Relaxed structures from a DFT study of CF2 adsorbed on 4H-SiC(0001), with one H on each top Si atom

They can include metastable forms and reference structures, such as a clean host or a free molecule. Learned potentials proposed many of the starting structures, and made any amorphous part.

A slab (C49F2H24Si48), relaxed in r2SCAN+rVV10 with the first 36 atoms held:
123
Lattice="10.6518 0 0 -5.3259 9.2248 0 0 0 28" pbc="T T F"
H 0 0 5
H 5.326 0 5
H 2.663 1.537 5
H 7.989 1.537 5
H 0 3.075 5
H 5.326 3.075 5
H -2.663 4.612 5
H 2.663 4.612 5
H 0 6.15 5
H 5.326 6.15 5
H -2.663 7.687 5
H 2.663 7.687 5
C 0 0 6.098
C 5.326 0 6.098
C 2.663 1.537 6.098
C 7.989 1.537 6.098
C 0 3.075 6.098
C 5.326 3.075 6.098
C -2.663 4.612 6.098
C 2.663 4.612 6.098
C 0 6.15 6.098
C 5.326 6.15 6.098
C -2.663 7.687 6.098
C 2.663 7.687 6.098
Si 3.551 0 6.729
Si 8.877 0 6.729
Si 0.888 1.537 6.729
Si 6.213 1.537 6.729
Si -1.775 3.075 6.729
Si 3.551 3.075 6.729
Si 0.888 4.612 6.729
Si 6.213 4.612 6.729
Si -1.775 6.15 6.729
Si 3.551 6.15 6.729
Si -4.438 7.687 6.729
Si 0.888 7.687 6.729
C 8.875 0.001 8.615
C 0.887 1.539 8.617
C 6.213 1.537 8.617
C -1.776 3.076 8.619
C 3.553 3.075 8.615
C 0.888 4.612 8.617
C 6.215 4.612 8.619
C -1.776 6.149 8.619
C 3.553 6.15 8.615
C -4.438 7.688 8.617
C 0.887 7.685 8.617
C -1.776 9.223 8.615
Si -0.002 0.001 9.243
Si 2.663 1.538 9.242
Si 7.988 1.538 9.247
Si -0.001 3.077 9.249
Si 5.328 3.075 9.247
Si 2.665 4.612 9.243
Si -0.001 6.148 9.249
Si 5.328 6.15 9.247
Si -2.663 7.686 9.247
Si 2.663 7.687 9.242
Si -0.002 9.223 9.243
Si -2.663 4.612 9.253
C 10.649 0.002 11.124
C 2.664 1.539 11.121
C 7.988 1.538 11.131
C -0.002 3.078 11.135
C 5.329 3.074 11.132
C -2.663 4.612 11.143
C 2.666 4.612 11.123
C -0.002 6.147 11.135
C 5.329 6.15 11.132
C -2.664 7.686 11.131
C 2.664 7.686 11.121
C -0.003 9.222 11.124
Si 1.773 0.004 11.754
Si -0.888 1.538 11.767
Si 4.437 1.535 11.758
Si 1.778 3.076 11.757
Si 7.102 3.072 11.775
Si -0.888 4.612 11.782
Si 4.439 4.612 11.762
Si 1.778 6.149 11.757
Si -3.55 6.152 11.775
Si -0.888 7.686 11.767
Si 4.437 7.689 11.758
Si 1.773 9.221 11.754
C 1.771 0.009 13.635
C 4.436 1.533 13.647
C 1.781 3.076 13.642
C 1.781 6.148 13.642
C 4.436 7.691 13.647
C 1.77 9.215 13.635
C 9.763 1.538 13.66
C 7.102 3.069 13.68
C -0.887 4.612 13.693
C 4.439 4.612 13.655
C -3.55 6.156 13.68
C -0.889 7.687 13.66
Si 0.002 0.001 14.268
Si 5.328 -0.001 14.268
Si 2.661 1.538 14.261
Si 7.986 1.511 14.276
Si 0.016 3.065 14.284
Si 5.314 3.067 14.269
Si 2.661 4.612 14.266
Si 7.984 4.612 14.286
Si 0.016 6.159 14.284
Si 5.314 6.157 14.269
Si -2.665 7.714 14.276
Si 2.661 7.686 14.261
H 5.339 0.009 15.757
H 7.962 1.417 15.754
H 2.658 1.535 15.751
H 0.086 3.04 15.766
H 5.285 3.053 15.759
H 2.657 4.612 15.756
H 0.086 6.184 15.766
H 5.285 6.172 15.759
H 2.658 7.689 15.751
H -2.69 7.808 15.754
H -5.312 9.215 15.757
C 7.869 4.612 16.226
H 6.842 4.611 16.607
F 8.493 3.513 16.771
F -2.161 5.712 16.772

A slab (C49F2H24Si48), relaxed in r2SCAN+rVV10 with the first 36 atoms held:
123
Lattice="10.6518 0 0 -5.3259 9.2248 0 0 0 28" pbc="T T F"
H 0 0 5
H 5.326 0 5
H 2.663 1.537 5
H 7.989 1.537 5
H 0 3.075 5
H 5.326 3.075 5
H -2.663 4.612 5
H 2.663 4.612 5
H 0 6.15 5
H 5.326 6.15 5
H -2.663 7.687 5
H 2.663 7.687 5
C 0 0 6.098
C 5.326 0 6.098
C 2.663 1.537 6.098
C 7.989 1.537 6.098
C 0 3.075 6.098
C 5.326 3.075 6.098
C -2.663 4.612 6.098
C 2.663 4.612 6.098
C 0 6.15 6.098
C 5.326 6.15 6.098
C -2.663 7.687 6.098
C 2.663 7.687 6.098
Si 3.551 0 6.729
Si 8.877 0 6.729
Si 0.888 1.537 6.729
Si 6.213 1.537 6.729
Si -1.775 3.075 6.729
Si 3.551 3.075 6.729
Si 0.888 4.612 6.729
Si 6.213 4.612 6.729
Si -1.775 6.15 6.729
Si 3.551 6.15 6.729
Si -4.438 7.687 6.729
Si 0.888 7.687 6.729
C 3.551 0 8.617
C 8.877 0 8.617
C 0.888 1.537 8.617
C 6.214 1.537 8.617
C -1.775 3.075 8.617
C 3.551 3.075 8.617
C 0.888 4.612 8.617
C 6.214 4.612 8.617
C -1.775 6.15 8.617
C 3.551 6.15 8.617
C -4.438 7.687 8.617
C 0.888 7.687 8.617
Si 0 0 9.246
Si 5.326 0 9.246
Si 2.663 1.537 9.246
Si 7.989 1.537 9.245
Si 0 3.075 9.246
Si 5.326 3.075 9.246
Si -2.663 4.612 9.245
Si 2.663 4.612 9.246
Si 0 6.15 9.246
Si 5.326 6.15 9.246
Si -2.663 7.687 9.246
Si 2.663 7.687 9.246
C 0 0 11.129
C 5.326 0 11.129
C 2.663 1.537 11.129
C 7.989 1.537 11.129
C 0 3.075 11.129
C 5.326 3.075 11.129
C -2.663 4.612 11.129
C 2.663 4.612 11.129
C 0 6.15 11.129
C 5.326 6.15 11.129
C -2.663 7.687 11.129
C 2.663 7.687 11.129
Si 1.776 0 11.764
Si 7.101 0 11.764
Si -0.887 1.537 11.763
Si 4.439 1.537 11.764
Si 1.776 3.075 11.764
Si 7.101 3.075 11.762
Si -0.887 4.612 11.763
Si 4.438 4.612 11.764
Si 1.776 6.15 11.764
Si -3.551 6.15 11.763
Si -0.887 7.687 11.763
Si 4.439 7.687 11.764
C 1.776 0 13.656
C 7.102 0 13.657
C -0.887 1.537 13.655
C 4.439 1.538 13.656
C 1.776 3.075 13.656
C 7.101 3.075 13.655
C -0.887 4.612 13.655
C 4.438 4.612 13.656
C 1.776 6.15 13.656
C -3.551 6.15 13.655
C -0.887 7.688 13.655
C 4.439 7.687 13.656
Si 0 0 14.273
Si 5.326 0 14.273
Si 2.663 1.538 14.273
Si 7.99 1.538 14.272
Si 0 3.074 14.273
Si 5.326 3.075 14.273
Si -2.663 4.612 14.265
Si 2.663 4.612 14.275
Si 5.326 6.15 14.273
Si 0 6.151 14.273
Si -2.662 7.687 14.272
Si 2.663 7.687 14.273
H 0 0.001 15.763
H 2.663 1.537 15.764
H 7.991 1.541 15.763
H -0.002 3.074 15.763
H 5.328 3.076 15.763
H 2.662 4.613 15.764
H 7.983 4.612 15.755
H 5.328 6.149 15.763
H -0.001 6.151 15.763
H -2.662 7.684 15.763
H 2.663 7.687 15.764
H 0 9.224 15.763
C -1.079 4.635 18.167
F -1.865 3.609 18.349
F -1.857 5.674 18.307

A slab (C49F2H24Si48), relaxed in r2SCAN+rVV10 with the first 36 atoms held:
123
Lattice="10.6518 0 0 -5.3259 9.2248 0 0 0 28" pbc="T T F"
H 0 0 5
H 5.326 0 5
H 2.663 1.537 5
H 7.989 1.537 5
H 0 3.075 5
H 5.326 3.075 5
H -2.663 4.612 5
H 2.663 4.612 5
H 0 6.15 5
H 5.326 6.15 5
H -2.663 7.687 5
H 2.663 7.687 5
C 0 0 6.098
C 5.326 0 6.098
C 2.663 1.537 6.098
C 7.989 1.537 6.098
C 0 3.075 6.098
C 5.326 3.075 6.098
C -2.663 4.612 6.098
C 2.663 4.612 6.098
C 0 6.15 6.098
C 5.326 6.15 6.098
C -2.663 7.687 6.098
C 2.663 7.687 6.098
Si 3.551 0 6.729
Si 8.877 0 6.729
Si 0.888 1.537 6.729
Si 6.213 1.537 6.729
Si -1.775 3.075 6.729
Si 3.551 3.075 6.729
Si 0.888 4.612 6.729
Si 6.213 4.612 6.729
Si -1.775 6.15 6.729
Si 3.551 6.15 6.729
Si -4.438 7.687 6.729
Si 0.888 7.687 6.729
C 3.551 0 8.617
C 8.877 0 8.617
C 0.888 1.537 8.617
C 6.214 1.537 8.617
C -1.775 3.075 8.617
C 3.551 3.075 8.617
C 0.888 4.612 8.617
C 6.214 4.612 8.617
C -1.775 6.15 8.617
C 3.551 6.15 8.617
C -4.438 7.687 8.617
C 0.888 7.687 8.617
Si 0 0 9.246
Si 5.326 -0.001 9.246
Si 2.663 1.537 9.245
Si 7.989 1.537 9.245
Si 0 3.075 9.246
Si 5.326 3.075 9.245
Si -2.663 4.612 9.245
Si 2.663 4.612 9.246
Si 0 6.15 9.246
Si 5.326 6.15 9.246
Si -2.663 7.687 9.246
Si 2.663 7.687 9.246
C 0 0 11.13
C 5.326 -0.001 11.129
C 2.663 1.537 11.129
C 7.989 1.537 11.129
C 0 3.075 11.129
C 5.326 3.075 11.129
C -2.663 4.612 11.129
C 2.663 4.612 11.129
C 0 6.149 11.13
C 5.326 6.15 11.129
C -2.663 7.687 11.129
C 2.663 7.687 11.13
Si 1.775 0 11.764
Si 7.102 -0.001 11.764
Si -0.887 1.537 11.764
Si 4.438 1.537 11.762
Si 1.776 3.075 11.764
Si 7.102 3.075 11.762
Si -0.887 4.612 11.764
Si 4.438 4.613 11.763
Si -3.55 6.15 11.764
Si 1.776 6.149 11.765
Si -0.887 7.687 11.764
Si 4.439 7.687 11.765
C 1.776 0 13.656
C 7.102 -0.001 13.656
C -0.887 1.537 13.656
C 4.438 1.537 13.654
C 1.775 3.075 13.655
C 7.102 3.075 13.654
C -0.888 4.612 13.657
C 4.438 4.612 13.655
C -3.55 6.15 13.656
C 1.776 6.149 13.657
C -0.887 7.687 13.657
C 4.439 7.687 13.656
Si 0 -0.001 14.273
Si 5.326 0 14.272
Si 2.663 1.537 14.272
Si 7.989 1.537 14.272
Si 0 3.075 14.273
Si 5.326 3.075 14.262
Si -2.663 4.613 14.273
Si 2.663 4.612 14.275
Si 0.001 6.149 14.274
Si 5.327 6.15 14.277
Si -2.663 7.687 14.273
Si 2.664 7.687 14.274
H 0.001 0 15.764
H 5.325 0.005 15.763
H 2.666 1.538 15.762
H 7.986 1.54 15.763
H 0.001 3.074 15.764
H 5.329 3.073 15.753
H 2.665 4.609 15.765
H 7.985 4.609 15.764
H 0 6.149 15.764
H 5.327 6.147 15.765
H -2.663 7.687 15.764
H 2.663 7.687 15.764
C 4.748 3.734 18.142
F 3.804 2.835 18.233
F 5.819 3.129 18.58

A slab (C49F2H24Si48), relaxed in r2SCAN+rVV10 with the first 36 atoms held:
123
Lattice="10.6518 0 0 -5.3259 9.2248 0 0 0 28" pbc="T T F"
H 0 0 5
H 5.326 0 5
H 2.663 1.537 5
H 7.989 1.537 5
H 0 3.075 5
H 5.326 3.075 5
H -2.663 4.612 5
H 2.663 4.612 5
H 0 6.15 5
H 5.326 6.15 5
H -2.663 7.687 5
H 2.663 7.687 5
C 0 0 6.098
C 5.326 0 6.098
C 2.663 1.537 6.098
C 7.989 1.537 6.098
C 0 3.075 6.098
C 5.326 3.075 6.098
C -2.663 4.612 6.098
C 2.663 4.612 6.098
C 0 6.15 6.098
C 5.326 6.15 6.098
C -2.663 7.687 6.098
C 2.663 7.687 6.098
Si 3.551 0 6.729
Si 8.877 0 6.729
Si 0.888 1.537 6.729
Si 6.213 1.537 6.729
Si -1.775 3.075 6.729
Si 3.551 3.075 6.729
Si 0.888 4.612 6.729
Si 6.213 4.612 6.729
Si -1.775 6.15 6.729
Si 3.551 6.15 6.729
Si -4.438 7.687 6.729
Si 0.888 7.687 6.729
C 3.551 0 8.617
C 8.877 0 8.617
C 0.888 1.537 8.617
C 6.214 1.537 8.617
C -1.775 3.075 8.617
C 3.551 3.075 8.617
C 0.888 4.612 8.617
C 6.213 4.612 8.617
C -1.775 6.15 8.617
C 3.551 6.15 8.617
C -4.438 7.687 8.617
C 0.888 7.687 8.617
Si 0 0 9.246
Si 5.326 0 9.246
Si 2.663 1.537 9.246
Si 7.989 1.538 9.246
Si 0 3.075 9.246
Si 5.326 3.075 9.246
Si -2.663 4.612 9.246
Si 2.663 4.612 9.246
Si 0 6.15 9.245
Si 5.326 6.15 9.246
Si -2.663 7.687 9.246
Si 2.663 7.687 9.246
C 0 0 11.13
C 5.326 0 11.129
C 2.663 1.537 11.13
C 7.989 1.538 11.129
C 0 3.075 11.129
C 5.326 3.075 11.13
C -2.663 4.612 11.129
C 2.663 4.612 11.129
C 0 6.15 11.129
C 5.326 6.15 11.13
C -2.663 7.687 11.129
C 2.663 7.688 11.129
Si 1.776 0 11.764
Si 7.101 0 11.764
Si -0.887 1.538 11.765
Si 4.438 1.538 11.764
Si 1.775 3.075 11.764
Si 7.101 3.075 11.765
Si -0.888 4.612 11.763
Si 4.439 4.612 11.764
Si -3.551 6.15 11.764
Si 1.776 6.15 11.762
Si -0.888 7.688 11.762
Si 4.439 7.687 11.764
C 1.776 0 13.657
C 7.101 0 13.656
C -0.887 1.538 13.657
C 4.439 1.537 13.656
C 1.776 3.075 13.656
C 7.101 3.075 13.657
C -0.888 4.612 13.655
C 4.438 4.612 13.657
C -3.551 6.15 13.656
C 1.776 6.15 13.654
C -0.888 7.688 13.654
C 4.438 7.687 13.657
Si 0 0 14.274
Si 5.326 0 14.272
Si 2.663 1.537 14.273
Si 7.989 1.538 14.274
Si 0 3.076 14.274
Si 5.326 3.075 14.274
Si -2.663 4.613 14.276
Si 2.663 4.612 14.273
Si 0 6.15 14.261
Si 5.326 6.15 14.274
Si -2.663 7.687 14.274
Si 2.663 7.688 14.272
H 0.001 0 15.764
H 2.664 1.537 15.764
H 7.988 1.536 15.764
H 0 3.079 15.764
H 5.326 3.074 15.764
H -2.66 4.614 15.765
H 2.66 4.615 15.764
H 0.001 6.147 15.753
H 5.327 6.15 15.764
H -2.66 7.686 15.764
H 2.658 7.685 15.763
H 0.001 9.223 15.763
C -0.658 6.32 18.187
F -0.707 7.625 18.179
F 0.567 6.042 18.547

A slab (C49F2H24Si48), relaxed in r2SCAN+rVV10 with the first 36 atoms held:
123
Lattice="10.6518 0 0 -5.3259 9.2248 0 0 0 28" pbc="T T F"
H 0 0 5
H 5.326 0 5
H 2.663 1.537 5
H 7.989 1.537 5
H 0 3.075 5
H 5.326 3.075 5
H -2.663 4.612 5
H 2.663 4.612 5
H 0 6.15 5
H 5.326 6.15 5
H -2.663 7.687 5
H 2.663 7.687 5
C 0 0 6.098
C 5.326 0 6.098
C 2.663 1.537 6.098
C 7.989 1.537 6.098
C 0 3.075 6.098
C 5.326 3.075 6.098
C -2.663 4.612 6.098
C 2.663 4.612 6.098
C 0 6.15 6.098
C 5.326 6.15 6.098
C -2.663 7.687 6.098
C 2.663 7.687 6.098
Si 3.551 0 6.729
Si 8.877 0 6.729
Si 0.888 1.537 6.729
Si 6.213 1.537 6.729
Si -1.775 3.075 6.729
Si 3.551 3.075 6.729
Si 0.888 4.612 6.729
Si 6.213 4.612 6.729
Si -1.775 6.15 6.729
Si 3.551 6.15 6.729
Si -4.438 7.687 6.729
Si 0.888 7.687 6.729
C 3.551 0 8.617
C 8.877 0 8.617
C 0.888 1.537 8.617
C 6.214 1.537 8.617
C -1.775 3.075 8.617
C 3.551 3.075 8.617
C 0.888 4.612 8.617
C 6.214 4.612 8.617
C -1.775 6.15 8.617
C 3.551 6.15 8.617
C -4.438 7.687 8.617
C 0.888 7.687 8.617
Si 0 0 9.245
Si 5.326 0 9.246
Si 2.663 1.538 9.246
Si 7.989 1.538 9.245
Si 0 3.075 9.246
Si 5.326 3.075 9.246
Si -2.663 4.612 9.246
Si 2.663 4.612 9.246
Si 0 6.15 9.246
Si 5.326 6.15 9.246
Si -2.663 7.687 9.246
Si 2.663 7.687 9.246
C 0 0 11.129
C 5.326 0 11.129
C 2.663 1.538 11.129
C 7.989 1.538 11.129
C 0 3.075 11.129
C 5.326 3.075 11.129
C -2.663 4.612 11.129
C 2.663 4.612 11.13
C 0 6.15 11.129
C 5.326 6.15 11.129
C -2.663 7.687 11.129
C 2.663 7.687 11.129
Si 1.776 0 11.762
Si 7.101 0 11.764
Si -0.887 1.538 11.762
Si 4.439 1.538 11.764
Si 1.776 3.075 11.765
Si 7.101 3.075 11.764
Si -0.887 4.612 11.764
Si 4.438 4.612 11.764
Si -3.55 6.15 11.764
Si 1.776 6.15 11.764
Si -0.887 7.687 11.764
Si 4.438 7.687 11.762
C 1.776 0 13.654
C 7.102 0 13.656
C -0.887 1.538 13.654
C 4.439 1.538 13.655
C 1.776 3.075 13.656
C 7.102 3.075 13.656
C -0.887 4.613 13.655
C 4.439 4.612 13.657
C 1.776 6.15 13.657
C -3.55 6.15 13.656
C -0.888 7.688 13.657
C 4.438 7.687 13.654
Si 0 0 14.263
Si 5.326 0 14.273
Si 2.664 1.538 14.274
Si 7.99 1.537 14.273
Si 0 3.075 14.275
Si 5.326 3.075 14.273
Si -2.662 4.612 14.273
Si 2.663 4.612 14.275
Si 0 6.15 14.273
Si 5.326 6.15 14.272
Si -2.663 7.688 14.273
Si 2.663 7.687 14.272
H 5.327 0.001 15.763
H 2.664 1.534 15.764
H 7.993 1.536 15.763
H -0.003 3.073 15.764
H 5.326 3.074 15.764
H -2.662 4.613 15.763
H 2.663 4.612 15.765
H 0 6.149 15.764
H 5.326 6.153 15.763
H -2.666 7.69 15.763
H 2.666 7.689 15.763
H 5.323 9.222 15.754
C 0.709 1.119 18.145
F -3.99 9.216 18.344
F 10.121 0.867 18.467

A slab (C49F2H24Si48), relaxed in r2SCAN+rVV10 with the first 36 atoms held:
123
Lattice="10.6518 0 0 -5.3259 9.2248 0 0 0 28" pbc="T T F"
H 0 0 5
H 5.326 0 5
H 2.663 1.537 5
H 7.989 1.537 5
H 0 3.075 5
H 5.326 3.075 5
H -2.663 4.612 5
H 2.663 4.612 5
H 0 6.15 5
H 5.326 6.15 5
H -2.663 7.687 5
H 2.663 7.687 5
C 0 0 6.098
C 5.326 0 6.098
C 2.663 1.537 6.098
C 7.989 1.537 6.098
C 0 3.075 6.098
C 5.326 3.075 6.098
C -2.663 4.612 6.098
C 2.663 4.612 6.098
C 0 6.15 6.098
C 5.326 6.15 6.098
C -2.663 7.687 6.098
C 2.663 7.687 6.098
Si 3.551 0 6.729
Si 8.877 0 6.729
Si 0.888 1.537 6.729
Si 6.213 1.537 6.729
Si -1.775 3.075 6.729
Si 3.551 3.075 6.729
Si 0.888 4.612 6.729
Si 6.213 4.612 6.729
Si -1.775 6.15 6.729
Si 3.551 6.15 6.729
Si -4.438 7.687 6.729
Si 0.888 7.687 6.729
C 8.876 0.002 8.615
C 0.887 1.539 8.616
C 6.213 1.537 8.617
C -1.776 3.076 8.619
C 3.552 3.074 8.615
C 0.889 4.612 8.617
C 6.215 4.612 8.619
C -1.776 6.149 8.619
C 3.553 6.15 8.617
C -4.438 7.687 8.617
C 0.888 7.686 8.615
C -1.776 9.223 8.617
Si -0.001 0.002 9.243
Si 2.663 1.538 9.242
Si 7.988 1.539 9.247
Si -0.001 3.077 9.247
Si 5.327 3.075 9.247
Si 2.665 4.612 9.243
Si -0.001 6.149 9.247
Si 5.328 6.15 9.249
Si -2.664 7.685 9.249
Si 2.664 7.688 9.242
Si 0 9.222 9.243
Si -2.663 4.613 9.253
C -0.001 0.002 11.123
C 2.662 1.538 11.121
C 7.987 1.54 11.132
C -0.001 3.078 11.132
C 5.327 3.075 11.131
C -2.663 4.613 11.144
C 2.666 4.611 11.124
C 0 6.149 11.131
C 5.329 6.15 11.135
C -2.664 7.684 11.135
C 2.664 7.689 11.12
C -0.001 9.221 11.124
Si 1.774 0.002 11.758
Si -0.888 1.538 11.762
Si 4.436 1.534 11.754
Si 1.778 3.075 11.758
Si 7.099 3.075 11.775
Si -0.886 4.614 11.775
Si 4.439 4.612 11.767
Si -3.55 6.15 11.782
Si 1.78 6.15 11.754
Si -0.888 7.686 11.767
Si 4.438 7.69 11.757
Si 1.774 9.223 11.758
C 1.771 0.004 13.642
C 4.433 1.529 13.635
C 1.78 3.076 13.647
C 1.786 6.151 13.635
C 4.437 7.693 13.642
C 1.773 9.221 13.647
C -0.888 1.539 13.655
C 7.096 3.072 13.679
C -0.883 4.616 13.68
C 4.439 4.612 13.66
C -3.551 6.15 13.694
C -0.887 7.686 13.66
Si 5.324 0.002 14.268
Si 2.663 1.535 14.262
Si 7.988 1.524 14.269
Si 0.012 3.069 14.269
Si 5.305 3.06 14.276
Si -2.66 4.608 14.285
Si 2.663 4.615 14.268
Si 0.024 6.161 14.276
Si 5.31 6.159 14.285
Si -2.662 7.706 14.285
Si 2.665 7.686 14.261
Si -5.325 9.224 14.266
H 5.327 0.017 15.757
H 2.667 1.534 15.751
H 7.991 1.491 15.759
H 5.236 2.992 15.754
H 0.039 3.051 15.759
H 2.648 4.62 15.757
H 0.119 6.187 15.754
H 5.252 6.208 15.766
H 2.664 7.682 15.751
H -2.677 7.779 15.766
H -5.323 9.22 15.756
C -2.603 4.509 16.225
H 8.559 3.617 16.607
F 6.786 4.503 16.771
F -1.958 5.595 16.77
